Relaxed point defects in NbAsO5 (P21/c)

Each is one defect in a periodic cell, named by the atoms that it adds and removes. Nearby atoms may have rearranged, and its site needn't be the most stable one. Unless it was free, the lattice is the bulk crystal's, which may come from another functional.

One O vacancy (As16Nb16O79), relaxed in r2SCAN:
111
Lattice="0 -10.7404 0 -6.7485 0 11.5946 -20.2035 0 11.5053" pbc="T T T"
O -1.547 -7.896 2.647
O -1.894 -10.589 3.103
O -1.874 -5.226 3.105
Nb -2.848 -6.831 3.491
Nb -2.843 -1.465 3.462
O -3.944 -8.463 3.879
O -3.941 -3.102 3.858
O -6.404 -4.197 4.136
O -6.397 -9.571 4.162
O -4.237 -0.391 4.537
O -4.236 -5.756 4.583
As -4.832 -4.207 4.739
As -4.819 -9.579 4.769
O -8.161 -7.701 5.206
O -8.105 -2.282 5.298
O -8.479 -10.383 5.915
O -8.452 -5.044 5.899
O -4.907 -3.714 6.342
O -4.879 -9.108 6.37
As -8.457 -6.616 6.444
As -8.47 -1.189 6.53
O -9.897 -7.002 7.22
O -9.923 -1.614 7.233
Nb -11.867 -6.772 7.364
Nb -11.917 -1.38 7.358
O -7.232 -6.861 7.577
O -7.253 -1.414 7.653
O -11.719 -10.508 8.332
O -11.642 -5.141 8.348
O -5.232 -8.237 8.934
O -11.922 -7.824 8.915
O -5.27 -2.871 8.906
O -11.924 -2.454 8.922
Nb -6.22 -6.65 9.236
Nb -6.181 -1.23 9.3
O -16.272 -9.541 9.617
O -7.336 -4.992 9.593
O -16.35 -4.154 9.631
O -7.274 -10.356 9.715
Nb -11.767 -9.466 9.918
O -9.772 -9.296 9.875
Nb -11.689 -4.071 9.898
O -13.679 -4.343 10.017
O -9.757 -3.85 9.975
O -13.666 -9.616 10.139
O -7.631 -7.693 10.314
O -7.575 -2.332 10.375
As -8.231 -9.241 10.518
As -8.161 -3.886 10.527
As -15.132 -4.01 10.776
As -15.159 -9.097 10.901
O -18.765 -6.376 10.924
O -18.669 -1.062 10.944
O -11.496 -0.367 11.04
O -11.499 -5.712 11.054
O -15.158 -2.486 11.443
O -11.713 -8.385 11.7
O -11.857 -3.025 11.69
O -15.444 -10.495 11.925
O -15.476 -5.2 11.908
O -8.297 -9.689 12.139
O -8.188 -4.409 12.128
As -11.815 -6.821 12.253
As -11.837 -1.457 12.257
As -18.785 -6.894 12.518
As -18.772 -1.525 12.556
O -19.398 -8.435 12.698
O -19.353 -3.077 12.739
O -13.362 -6.558 12.883
O -17.164 -6.998 13.009
O -13.284 -1.086 13.022
Nb -15.269 -1.243 13.088
O -17.211 -1.506 13.182
Nb -15.284 -6.598 13.308
O -10.623 -1.267 13.408
O -19.687 -0.402 13.387
O -10.706 -6.554 13.481
O -19.57 -5.779 13.476
Nb -20.789 -9.509 13.786
Nb -20.755 -4.15 13.812
O -15.044 -8.312 14.11
O -15.049 -2.917 14.189
O -21.718 -2.544 14.152
O -15.28 -0.236 14.702
O -15.357 -5.593 14.771
O -19.733 -9.292 15.428
O -19.719 -3.922 15.459
Nb -15.084 -9.368 15.695
O -17.067 -9.151 15.812
Nb -15.083 -3.836 15.766
O -17.058 -3.696 15.88
As -18.521 -9.496 16.58
As -18.512 -4.118 16.615
O -22.089 -7.032 16.728
O -22.093 -1.678 16.715
O -18.485 -5.687 17.168
O -18.538 -0.318 17.168
O -18.831 -8.389 17.791
O -18.858 -3.028 17.829
As -22.144 -6.538 18.336
As -22.172 -1.192 18.321
O -22.747 -10.374 18.477
O -22.746 -4.991 18.503
O -20.566 -6.531 18.921
O -20.604 -1.197 18.934
O -23.014 -7.654 19.221
O -23.063 -2.293 19.199
Nb -24.076 -9.314 19.647
Nb -24.164 -3.939 19.593
O -25.094 -5.56 19.946
O -25.063 -0.186 19.985
